Relaxed point defects in Sr5V3O13 (P63/m)

Each is one defect in a periodic cell, named by the atoms that it adds and removes. Nearby atoms may have rearranged, and its site needn't be the most stable one. Unless it was free, the lattice is the bulk crystal's, which may come from another functional.

One V vacancy (O52Sr20V11, net moment 1 μB), relaxed in r2SCAN:
83
Lattice="-10.0719 0 0 5.036 -8.7225 0 0 0 14.8511" pbc="T T T"
Sr -4.736 -3.219 0.149
O 2.003 -7.98 0.541
O 0.851 -3.089 0.469
O -2.19 -5.038 0.638
O -1.38 -4.72 1.644
O -0.457 -7.65 1.774
O 1.816 -5.309 1.766
V 1.769 -3.605 1.801
O -6.744 -2.867 1.807
Sr -7.661 -0.306 1.844
V 1.056 -8.485 1.858
Sr -1.225 -2.059 1.89
O -4.105 -1.478 1.888
Sr -6.115 -6.757 1.957
O -9.992 -0.108 1.999
O -4.338 -4.78 2.321
O -3.719 -5.847 2.811
O 0.839 -3.211 3.182
O 1.833 -7.901 3.259
Sr 0.134 -5.825 3.678
Sr -5.11 -2.809 3.822
O -2.305 -2.171 4.195
O -6.995 -0.93 4.151
O -6.007 -5.77 4.311
O 5.026 -8.718 5.285
O -1.172 -7.228 5.365
O -0.838 -4.219 5.463
V -2.227 -3.215 5.531
Sr 1.124 -2.185 5.495
V -6.294 -0.221 5.536
Sr 2.56 -8.644 5.564
Sr -3.827 -6.584 5.554
O -3.711 -4.082 5.577
O 1.691 -5.947 5.7
V -6.807 -5.238 5.69
O -6.797 -3.516 5.685
O -4.779 -1.005 5.738
O -7.303 -0.637 6.829
O -2.206 -2.227 6.916
O -5.836 -5.751 6.997
Sr -0.149 -5.741 7.366
Sr -4.989 -2.943 7.484
O -2.813 -6.463 7.891
O 0.751 -2.975 7.886
O 2.291 -8.1 8.033
O -0.264 -7.606 9.098
O 1.716 -5.208 9.19
V 1.69 -3.487 9.211
O -6.81 -2.79 9.225
V 1.213 -8.472 9.285
Sr -6.213 -6.51 9.348
V -2.853 -5.523 9.306
O -1.387 -4.632 9.336
O -4.239 -4.516 9.346
Sr -1.324 -2.119 9.287
Sr -7.493 -0.097 9.263
O -4.067 -1.447 9.352
O -10.016 0 9.417
O -2.816 -6.62 10.615
O 0.837 -3.02 10.605
O 1.935 -7.877 10.714
Sr 0.112 -5.843 11.097
Sr -5.036 -2.912 11.21
O -2.245 -2.194 11.645
O -6.878 -0.902 11.597
O -5.738 -5.663 11.672
O -0.04 -0.045 12.768
O -0.881 -7.31 12.925
Sr -3.653 -6.697 12.92
O -0.662 -4.195 12.901
Sr 2.476 -8.713 13.045
O 1.913 -5.981 13.023
O -3.538 -4.193 12.973
V -2.098 -3.255 12.971
Sr 1.22 -2.252 12.962
V -6.219 -0.277 13.039
V -6.599 -5.275 13.085
O -6.657 -3.562 13.179
O -4.8 -1.192 13.339
O -7.442 -0.467 14.218
O -5.64 -5.833 14.396
O -2.145 -2.255 14.35
Sr 0.145 -5.855 14.777
